Relaxed surfaces of Zr13C18Nb6O2 (R-3m)

Miller indices refer to the conventional cell with roughly a = 3.3 Å, c = 155.9 Å. A slab's termination, or an adsorbate's site, needn't be the most stable one. Unless it was free, the lattice is the bulk crystal's, which may come from another functional.

A (0001) slab (36 C, 12 Nb, 4 O and 26 Zr atoms), relaxed in r2SCAN with the first 64 atoms held:
78
Lattice="3.2759 0 0 0 5.674 0 0 0 67.0084" pbc="T T F"
C 1.638 0.946 12.741
C 0 3.783 12.741
Zr 0 1.891 14.104
Zr 1.638 4.728 14.104
C 0 0 15.482
C 1.638 2.837 15.482
Zr 1.638 0.946 16.843
Zr 0 3.783 16.843
C 0 1.891 18.232
C 1.638 4.728 18.232
Nb 0 0 19.496
Nb 1.638 2.837 19.496
C 1.638 0.946 20.754
C 0 3.783 20.754
Zr 0 1.891 22.135
Zr 1.638 4.728 22.135
C 0 0 23.517
C 1.638 2.837 23.517
Nb 1.638 0.946 24.774
Nb 0 3.783 24.774
C 0 1.891 26.038
C 1.638 4.728 26.038
Zr 0 0 27.428
Zr 1.638 2.837 27.428
C 1.638 0.946 28.789
C 0 3.783 28.789
Zr 0 1.891 30.166
Zr 1.638 4.728 30.166
C 0 0 31.53
C 1.638 2.837 31.53
Nb 1.638 0.946 32.807
Nb 0 3.783 32.807
C 0 1.891 34.076
C 1.638 4.728 34.076
Zr 0 0 35.289
Zr 1.638 2.837 35.289
O 1.638 0.946 36.77
O 0 3.783 36.77
Zr 0 1.891 38.238
Zr 1.638 4.728 38.238
C 0 0 39.436
C 1.638 2.837 39.436
Nb 1.638 0.946 40.727
Nb 0 3.783 40.727
C 0 1.891 41.98
C 1.638 4.728 41.98
Zr 0 0 43.316
Zr 1.638 2.837 43.316
C 1.638 0.946 44.752
C 0 3.783 44.752
Zr 0 1.891 45.995
Zr 1.638 4.728 45.995
C 0 0 47.501
C 1.638 2.837 47.501
C 0 0 48.777
C 1.638 2.837 48.777
Zr 1.638 0.946 50.284
Zr 0 3.783 50.284
C 0 1.891 51.527
C 1.638 4.728 51.527
Zr 0 0 52.963
Zr 1.638 2.837 52.963
C 1.638 0.946 54.299
C 0 3.783 54.299
O 0 5.613 7.833
Zr 1.638 0.889 8.833
Zr 0 3.844 8.953
C 0 1.874 10.17
C 1.638 4.739 10.186
Nb 0 0.033 11.477
Nb 1.638 2.806 11.481
Nb 0 1.86 55.531
Nb 1.638 4.765 55.526
C 1.638 2.825 56.848
C 0 0.016 56.855
Zr 0 3.722 58.063
Zr 1.638 1 58.183
O 0 1.946 59.175

A (0001) slab (18 C, 6 Nb, 2 O and 13 Zr atoms), relaxed in r2SCAN with the first 31 atoms held:
39
Lattice="3.2759 0 0 -1.638 2.837 0 0 0 65.5411" pbc="T T F"
C 1.638 0.946 12.741
Zr 0 1.891 14.104
C 0 0 15.482
Zr 1.638 0.946 16.843
C 0 1.891 18.232
Nb 0 0 19.496
C 1.638 0.946 20.754
Zr 0 1.891 22.135
C 0 0 23.517
Nb 1.638 0.946 24.774
C 0 1.891 26.038
Zr 0 0 27.428
C 1.638 0.946 28.789
Zr 0 1.891 30.166
C 0 0 31.53
Nb 1.638 0.946 32.807
C 0 1.891 34.076
Zr 0 0 35.289
O 1.638 0.946 36.77
Zr 0 1.891 38.238
C 0 0 39.436
Nb 1.638 0.946 40.727
C 0 1.891 41.98
Zr 0 0 43.316
C 1.638 0.946 44.752
Zr 0 1.891 45.995
C 0 0 47.501
C 0 0 48.777
Zr 1.638 0.946 50.284
C 0 1.891 51.527
Zr 0 0 52.963
O 0 0 7.866
Zr 1.638 0.946 8.803
C 0 1.891 10.192
Nb 0 0 11.493
C 1.638 0.946 54.293
Nb 0 1.891 55.525
C 0 0 56.855
Zr 1.638 0.946 58.028

A (0001) slab (36 C, 12 Nb, 4 O and 26 Zr atoms), relaxed in r2SCAN with the first 39 atoms held:
78
Lattice="3.2759 0 0 0 5.674 0 0 0 67.0084" pbc="T T F"
O 0 5.617 6.571
Zr 1.638 0.893 7.577
Zr 0 3.843 7.679
C 0 1.877 8.91
C 1.638 4.735 8.927
Nb 0 0 10.213
Nb 1.638 2.837 10.213
C 1.638 0.946 11.491
C 0 3.783 11.491
Zr 0 1.891 12.854
Zr 1.638 4.728 12.854
C 0 0 14.232
C 1.638 2.837 14.232
Zr 1.638 0.946 15.593
Zr 0 3.783 15.593
C 0 1.891 16.982
C 1.638 4.728 16.982
Nb 0 0 18.246
Nb 1.638 2.837 18.246
C 1.638 0.946 19.504
C 0 3.783 19.504
Zr 0 1.891 20.885
Zr 1.638 4.728 20.885
C 0 0 22.267
C 1.638 2.837 22.267
Nb 1.638 0.946 23.524
Nb 0 3.783 23.524
C 0 1.891 24.788
C 1.638 4.728 24.788
Zr 0 0 26.178
Zr 1.638 2.837 26.178
C 1.638 0.946 27.539
C 0 3.783 27.539
Zr 0 1.891 28.916
Zr 1.638 4.728 28.916
C 0 0 30.28
C 1.638 2.837 30.28
Nb 1.638 0.946 31.557
Nb 0 3.783 31.557
C 0 1.892 32.83
C 1.638 4.729 32.83
Zr 0 0 34.04
Zr 1.638 2.837 34.04
O 1.638 0.944 35.525
O 0 3.781 35.525
Zr 0 1.889 36.99
Zr 1.638 4.725 36.99
C 1.638 2.834 38.196
C 0 5.671 38.195
Nb 1.638 0.943 39.486
Nb 0 3.779 39.485
C 0 1.887 40.739
C 1.638 4.724 40.739
Zr 1.638 2.832 42.086
Zr 0 5.669 42.086
C 1.638 0.94 43.512
C 0 3.778 43.511
Zr 0 1.886 44.762
Zr 1.638 4.722 44.765
C 1.638 2.827 46.263
C 0 5.67 46.263
C 1.638 2.833 47.537
C 0 5.656 47.538
Zr 1.638 0.935 49.05
Zr 0 3.768 49.057
C 0 1.878 50.28
C 1.638 4.716 50.281
Zr 1.638 2.823 51.729
Zr 0 5.663 51.722
C 1.638 0.924 53.062
C 0 3.778 53.075
Nb 0 1.845 54.296
Nb 1.638 4.753 54.289
C 0 0.002 55.623
C 1.638 2.809 55.614
Zr 0 3.709 56.827
Zr 1.638 0.986 56.951
O 0 1.932 57.943

A (0001) slab (36 C, 12 Nb, 4 O and 26 Zr atoms), relaxed in r2SCAN with the first 39 atoms held:
78
Lattice="3.2759 0 0 0 5.674 0 0 0 67.0084" pbc="T T F"
O 0 1.937 6.563
Zr 1.638 0.993 7.563
Zr 0 3.721 7.662
C 0 0.008 8.888
C 1.638 2.826 8.897
Nb 0 1.891 10.207
Nb 1.638 4.728 10.207
C 1.638 0.946 11.46
C 0 3.783 11.46
Zr 0 0 12.796
Zr 1.638 2.837 12.796
C 0 1.891 14.231
C 1.638 4.728 14.231
Zr 1.638 0.946 15.475
Zr 0 3.783 15.475
C 0 0 16.981
C 1.638 2.837 16.981
C 0 0 18.257
C 1.638 2.837 18.257
Zr 0 1.891 19.763
Zr 1.638 4.728 19.763
C 1.638 0.946 21.007
C 0 3.783 21.007
Zr 0 0 22.443
Zr 1.638 2.837 22.443
C 0 1.891 23.778
C 1.638 4.728 23.778
Nb 1.638 0.946 25.031
Nb 0 3.783 25.031
C 0 0 26.323
C 1.638 2.837 26.323
Zr 0 1.891 27.521
Zr 1.638 4.728 27.521
O 1.638 0.946 28.988
O 0 3.783 28.988
Zr 0 0 30.47
Zr 1.638 2.837 30.47
C 0 1.891 31.682
C 1.638 4.728 31.682
Nb 1.638 0.945 32.954
Nb 0 3.782 32.954
C 0 0 34.23
C 1.638 2.837 34.23
Zr 0 1.892 35.591
Zr 1.638 4.729 35.591
C 1.638 0.946 36.971
C 0 3.783 36.971
Zr 0 0.001 38.331
Zr 1.638 2.838 38.331
C 0 1.892 39.72
C 1.638 4.729 39.72
Nb 1.638 0.945 40.986
Nb 0 3.782 40.986
C 0 0.003 42.239
C 1.638 2.84 42.239
Zr 0 1.895 43.621
Zr 1.638 4.732 43.622
C 1.638 0.949 45.005
C 0 3.786 45.004
Nb 0 0.007 46.256
Nb 1.638 2.844 46.258
C 0 1.897 47.524
C 1.638 4.733 47.524
Zr 1.638 0.95 48.915
Zr 0 3.787 48.918
C 0 0.005 50.272
C 1.638 2.844 50.27
Zr 0 1.895 51.649
Zr 1.638 4.735 51.657
C 1.638 0.961 53.014
C 0 3.781 53.03
Nb 0 0.042 54.284
Nb 1.638 2.811 54.278
C 0 1.88 55.591
C 1.638 4.748 55.574
Zr 0 3.851 56.807
Zr 1.638 0.896 56.928
O 0 5.62 57.928

A (0001) slab with F added as an adsorbate (72 C, 1 F, 24 Nb, 8 O and 52 Zr atoms), relaxed in r2SCAN with the first 78 atoms held:
157
Lattice="3.2759 5.674 0 -3.2759 5.674 0 0 0 67.0084" pbc="T T F"
O 0 5.617 6.571
O 0 11.291 6.571
Zr -1.638 6.568 7.577
Zr 1.638 6.568 7.577
Zr 0 3.843 7.679
Zr 0 9.517 7.679
C 0 1.877 8.91
C -1.638 4.735 8.927
C 1.638 4.735 8.927
C 0 7.551 8.91
Nb 0 0 10.213
Nb -1.638 2.837 10.213
Nb 1.638 2.837 10.213
Nb 0 5.674 10.213
C 0 3.783 11.491
C -1.638 6.62 11.491
C 1.638 6.62 11.491
C 0 9.457 11.491
Zr 0 1.891 12.854
Zr -1.638 4.728 12.854
Zr 1.638 4.728 12.854
Zr 0 7.565 12.854
C 0 0 14.232
C -1.638 2.837 14.232
C 1.638 2.837 14.232
C 0 5.674 14.232
Zr 0 3.783 15.593
Zr -1.638 6.62 15.593
Zr 1.638 6.62 15.593
Zr 0 9.457 15.593
C 0 1.891 16.982
C -1.638 4.728 16.982
C 1.638 4.728 16.982
C 0 7.565 16.982
Nb 0 0 18.246
Nb -1.638 2.837 18.246
Nb 1.638 2.837 18.246
Nb 0 5.674 18.246
C 0 3.783 19.504
C -1.638 6.62 19.504
C 1.638 6.62 19.504
C 0 9.457 19.504
Zr 0 1.891 20.885
Zr -1.638 4.728 20.885
Zr 1.638 4.728 20.885
Zr 0 7.565 20.885
C 0 0 22.267
C -1.638 2.837 22.267
C 1.638 2.837 22.267
C 0 5.674 22.267
Nb 0 3.783 23.524
Nb -1.638 6.62 23.524
Nb 1.638 6.62 23.524
Nb 0 9.457 23.524
C 0 1.891 24.788
C -1.638 4.728 24.788
C 1.638 4.728 24.788
C 0 7.565 24.788
Zr 0 0 26.178
Zr -1.638 2.837 26.178
Zr 1.638 2.837 26.178
Zr 0 5.674 26.178
C 0 3.783 27.539
C -1.638 6.62 27.539
C 1.638 6.62 27.539
C 0 9.457 27.539
Zr 0 1.891 28.916
Zr -1.638 4.728 28.916
Zr 1.638 4.728 28.916
Zr 0 7.565 28.916
C 0 0 30.28
C -1.638 2.837 30.28
C 1.638 2.837 30.28
C 0 5.674 30.28
Nb 0 3.783 31.557
Nb -1.638 6.62 31.557
Nb 1.638 6.62 31.557
Nb 0 9.457 31.557
C 0 1.891 32.829
C -1.638 4.728 32.829
C 1.638 4.728 32.829
C 0 7.565 32.829
Zr 0 0 34.042
Zr -1.638 2.837 34.043
Zr 1.638 2.837 34.043
Zr 0 5.674 34.042
O 0 3.783 35.522
O -1.638 6.619 35.522
O 1.638 6.619 35.521
O 0 9.457 35.522
Zr 0 1.891 36.986
Zr -1.638 4.727 36.986
Zr 1.638 4.727 36.986
Zr 0 7.565 36.986
C 0 -0.001 38.19
C -1.638 2.836 38.19
C 0 5.673 38.19
C -1.638 8.51 38.19
Nb 0 3.781 39.478
Nb -1.638 6.619 39.479
Nb 1.638 6.62 39.478
Nb 0 9.455 39.478
C 0 1.89 40.732
C -1.638 4.727 40.732
C 1.638 4.727 40.733
C 0 7.564 40.732
Zr 0 5.672 42.076
Zr -1.638 8.509 42.076
Zr 1.638 8.509 42.076
Zr 0 11.346 42.076
C 0 3.782 43.505
C -1.638 6.617 43.506
C 1.638 6.617 43.504
C 0 9.456 43.505
Zr 0 1.889 44.755
Zr -1.638 4.726 44.758
Zr 1.638 4.726 44.756
Zr 0 7.563 44.755
C 0.002 5.675 46.258
C 3.274 5.675 46.258
C -1.638 8.504 46.257
C 1.638 8.505 46.257
C -1.638 2.841 47.532
C 1.638 2.85 47.532
C 0.007 5.67 47.532
C 3.269 5.67 47.532
Zr -0.001 3.781 49.043
Zr -1.638 6.62 49.038
Zr 1.638 6.622 49.044
Zr 0.001 9.455 49.043
C 0.001 1.891 50.277
C -1.638 4.732 50.275
C 1.638 4.731 50.279
C -0.001 7.565 50.277
Zr 0.001 0.001 51.716
Zr -1.638 2.837 51.72
Zr 1.638 2.836 51.71
Zr -0.001 5.675 51.716
C -1.638 6.618 53.048
C 0.001 3.79 53.069
C 1.638 6.617 53.067
C -0.001 9.464 53.069
Nb 0.023 1.878 54.291
Nb 1.638 4.741 54.277
Nb -1.638 4.765 54.295
Nb -0.023 7.552 54.291
C -1.638 2.847 55.618
C -3.263 5.685 55.624
C -0.013 5.685 55.624
C -1.638 8.505 55.598
Zr 0.01 3.74 56.84
Zr -0.01 9.414 56.84
Zr -1.638 6.702 56.935
Zr 1.638 6.687 56.913
O -0.007 1.924 57.932
O 0.007 7.598 57.932
F -1.638 4.706 58.083

A (0001) slab with F added as an adsorbate (72 C, 1 F, 24 Nb, 8 O and 52 Zr atoms), relaxed in r2SCAN with the first 78 atoms held:
157
Lattice="3.2759 5.674 0 -3.2759 5.674 0 0 0 67.0084" pbc="T T F"
O 0 1.937 6.563
O 0 7.611 6.563
Zr -1.638 6.667 7.563
Zr 1.638 6.667 7.563
Zr 0 3.721 7.662
Zr 0 9.395 7.662
C 0 0.008 8.888
C 0 5.682 8.888
C -1.638 8.5 8.897
C 1.638 8.5 8.897
Nb 0 1.891 10.207
Nb -1.638 4.728 10.207
Nb 1.638 4.728 10.207
Nb 0 7.565 10.207
C 0 3.783 11.46
C -1.638 6.62 11.46
C 1.638 6.62 11.46
C 0 9.457 11.46
Zr 0 0 12.796
Zr -1.638 2.837 12.796
Zr 1.638 2.837 12.796
Zr 0 5.674 12.796
C 0 1.891 14.231
C -1.638 4.728 14.231
C 1.638 4.728 14.231
C 0 7.565 14.231
Zr 0 3.783 15.475
Zr -1.638 6.62 15.475
Zr 1.638 6.62 15.475
Zr 0 9.457 15.475
C 0 0 16.981
C -1.638 2.837 16.981
C 1.638 2.837 16.981
C 0 5.674 16.981
C 0 0 18.257
C -1.638 2.837 18.257
C 1.638 2.837 18.257
C 0 5.674 18.257
Zr 0 1.891 19.763
Zr -1.638 4.728 19.763
Zr 1.638 4.728 19.763
Zr 0 7.565 19.763
C 0 3.783 21.007
C -1.638 6.62 21.007
C 1.638 6.62 21.007
C 0 9.457 21.007
Zr 0 0 22.443
Zr -1.638 2.837 22.443
Zr 1.638 2.837 22.443
Zr 0 5.674 22.443
C 0 1.891 23.778
C -1.638 4.728 23.778
C 1.638 4.728 23.778
C 0 7.565 23.778
Nb 0 3.783 25.031
Nb -1.638 6.62 25.031
Nb 1.638 6.62 25.031
Nb 0 9.457 25.031
C 0 0 26.323
C -1.638 2.837 26.323
C 1.638 2.837 26.323
C 0 5.674 26.323
Zr 0 1.891 27.521
Zr -1.638 4.728 27.521
Zr 1.638 4.728 27.521
Zr 0 7.565 27.521
O 0 3.783 28.988
O -1.638 6.62 28.988
O 1.638 6.62 28.988
O 0 9.457 28.988
Zr 0 0 30.47
Zr -1.638 2.837 30.47
Zr 1.638 2.837 30.47
Zr 0 5.674 30.47
C 0 1.891 31.682
C -1.638 4.728 31.682
C 1.638 4.728 31.682
C 0 7.565 31.682
Nb 0 3.783 32.955
Nb -1.638 6.62 32.954
Nb 1.638 6.62 32.954
Nb 0 9.457 32.955
C 0 0 34.231
C -1.638 2.837 34.231
C 1.638 2.837 34.231
C 0 5.674 34.231
Zr 0 1.891 35.597
Zr -1.638 4.728 35.598
Zr 1.638 4.728 35.598
Zr 0 7.565 35.597
C 0 3.782 36.972
C -1.638 6.619 36.972
C 1.638 6.619 36.972
C 0 9.456 36.972
Zr 0 0 38.337
Zr -1.638 2.837 38.338
Zr 1.638 2.837 38.338
Zr 0 5.674 38.337
C 0 1.891 39.723
C -1.638 4.727 39.723
C 1.638 4.727 39.723
C 0 7.565 39.723
Nb 0 3.781 40.99
Nb -1.638 6.618 40.99
Nb 1.638 6.618 40.991
Nb 0 9.455 40.99
C 1.638 2.836 42.243
C 0 5.673 42.243
C 1.638 8.51 42.243
C 0 11.347 42.243
Zr 0 1.89 43.626
Zr -1.638 4.727 43.626
Zr 1.638 4.727 43.627
Zr 0 7.564 43.626
C 0 3.781 45.008
C -1.638 6.618 45.009
C 1.638 6.618 45.008
C 0 9.455 45.008
Nb -1.638 2.836 46.261
Nb -3.276 5.673 46.262
Nb 0 5.673 46.262
Nb -1.638 8.51 46.262
C 0 1.889 47.529
C -1.638 4.727 47.528
C 1.638 4.727 47.528
C 0 7.564 47.529
Zr -0.001 3.781 48.918
Zr -1.638 6.618 48.917
Zr 1.638 6.619 48.915
Zr 0.001 9.455 48.918
C -1.638 2.836 50.276
C 1.638 2.836 50.275
C 0 5.672 50.279
C 0 11.346 50.279
Zr 1.638 4.729 51.649
Zr 0 1.891 51.654
Zr -1.638 4.729 51.658
Zr 0 7.565 51.654
C 0.003 3.777 53.032
C -1.638 6.623 53.029
C 1.638 6.622 53.014
C -0.003 9.451 53.032
Nb 0.02 5.692 54.283
Nb 3.256 5.692 54.283
Nb -1.638 8.506 54.278
Nb 1.638 8.481 54.29
C -0.014 1.887 55.599
C -1.638 4.722 55.584
C 1.638 4.736 55.571
C 0.014 7.561 55.599
Zr 0.005 3.834 56.822
Zr -0.005 9.508 56.822
Zr 1.638 6.54 56.914
Zr -1.638 6.55 56.895
O -0.011 5.645 57.923
O 0.011 11.319 57.923
F -1.638 2.867 58.072

A (0001) slab (72 C, 24 Nb, 8 O and 52 Zr atoms), relaxed in r2SCAN with the first 78 atoms held:
156
Lattice="3.2759 5.674 0 -3.2759 5.674 0 0 0 67.0084" pbc="T T F"
O 0 5.617 6.571
O 0 11.291 6.571
Zr -1.638 6.568 7.577
Zr 1.638 6.568 7.577
Zr 0 3.843 7.679
Zr 0 9.517 7.679
C 0 1.877 8.91
C -1.638 4.735 8.927
C 1.638 4.735 8.927
C 0 7.551 8.91
Nb 0 0 10.213
Nb -1.638 2.837 10.213
Nb 1.638 2.837 10.213
Nb 0 5.674 10.213
C 0 3.783 11.491
C -1.638 6.62 11.491
C 1.638 6.62 11.491
C 0 9.457 11.491
Zr 0 1.891 12.854
Zr -1.638 4.728 12.854
Zr 1.638 4.728 12.854
Zr 0 7.565 12.854
C 0 0 14.232
C -1.638 2.837 14.232
C 1.638 2.837 14.232
C 0 5.674 14.232
Zr 0 3.783 15.593
Zr -1.638 6.62 15.593
Zr 1.638 6.62 15.593
Zr 0 9.457 15.593
C 0 1.891 16.982
C -1.638 4.728 16.982
C 1.638 4.728 16.982
C 0 7.565 16.982
Nb 0 0 18.246
Nb -1.638 2.837 18.246
Nb 1.638 2.837 18.246
Nb 0 5.674 18.246
C 0 3.783 19.504
C -1.638 6.62 19.504
C 1.638 6.62 19.504
C 0 9.457 19.504
Zr 0 1.891 20.885
Zr -1.638 4.728 20.885
Zr 1.638 4.728 20.885
Zr 0 7.565 20.885
C 0 0 22.267
C -1.638 2.837 22.267
C 1.638 2.837 22.267
C 0 5.674 22.267
Nb 0 3.783 23.524
Nb -1.638 6.62 23.524
Nb 1.638 6.62 23.524
Nb 0 9.457 23.524
C 0 1.891 24.788
C -1.638 4.728 24.788
C 1.638 4.728 24.788
C 0 7.565 24.788
Zr 0 0 26.178
Zr -1.638 2.837 26.178
Zr 1.638 2.837 26.178
Zr 0 5.674 26.178
C 0 3.783 27.539
C -1.638 6.62 27.539
C 1.638 6.62 27.539
C 0 9.457 27.539
Zr 0 1.891 28.916
Zr -1.638 4.728 28.916
Zr 1.638 4.728 28.916
Zr 0 7.565 28.916
C 0 0 30.28
C -1.638 2.837 30.28
C 1.638 2.837 30.28
C 0 5.674 30.28
Nb 0 3.783 31.557
Nb -1.638 6.62 31.557
Nb 1.638 6.62 31.557
Nb 0 9.457 31.557
C 0 1.892 32.829
C -1.638 4.728 32.829
C 1.638 4.728 32.829
C 0 7.566 32.829
Zr 0 0 34.043
Zr -1.638 2.837 34.043
Zr 1.638 2.837 34.043
Zr 0 5.674 34.043
O 0 3.784 35.522
O -1.638 6.619 35.523
O 1.638 6.62 35.523
O 0 9.458 35.522
Zr 0 1.892 36.987
Zr -1.638 4.728 36.988
Zr 1.638 4.728 36.988
Zr 0 7.566 36.987
C 0 0.001 38.192
C -1.638 2.837 38.192
C 1.638 2.837 38.192
C 0 5.675 38.192
Nb 0 3.782 39.48
Nb -1.638 6.621 39.481
Nb 1.638 6.621 39.481
Nb 0 9.456 39.48
C 0 1.892 40.735
C -1.638 4.729 40.735
C 1.638 4.729 40.735
C 0 7.566 40.735
Zr 0 0 42.078
Zr -1.638 2.838 42.079
Zr 1.638 2.838 42.078
Zr 0 5.674 42.078
C 0 3.784 43.509
C -1.638 6.62 43.509
C 1.638 6.619 43.509
C 0 9.458 43.509
Zr 0 1.892 44.758
Zr -1.638 4.729 44.76
Zr 1.638 4.729 44.761
Zr 0 7.566 44.758
C 0.001 0.004 46.261
C -0.001 5.678 46.261
C -1.638 8.507 46.26
C 1.638 8.507 46.261
C -1.638 2.843 47.536
C 1.638 2.844 47.535
C 0.001 5.668 47.536
C -0.001 11.342 47.536
Zr 0 3.781 49.049
Zr -1.638 6.622 49.043
Zr 1.638 6.622 49.045
Zr 0 9.455 49.049
C 0 1.891 50.281
C -1.638 4.73 50.282
C 1.638 4.73 50.283
C 0 7.565 50.281
Zr 0 0.002 51.716
Zr -1.638 2.838 51.724
Zr 1.638 2.837 51.724
Zr 0 5.676 51.716
C 0 3.79 53.075
C -1.638 6.613 53.062
C 1.638 6.613 53.062
C 0 9.464 53.075
Nb 0 1.856 54.299
Nb -1.638 4.766 54.294
Nb 1.638 4.766 54.292
Nb 0 7.53 54.299
C 0 0.016 55.624
C 0 5.69 55.624
C -1.638 8.497 55.616
C 1.638 8.498 55.616
Zr 0.001 3.725 56.833
Zr -0.001 9.399 56.833
Zr -1.638 6.672 56.957
Zr 1.638 6.673 56.955
O 0 1.945 57.947
O 0 7.619 57.947
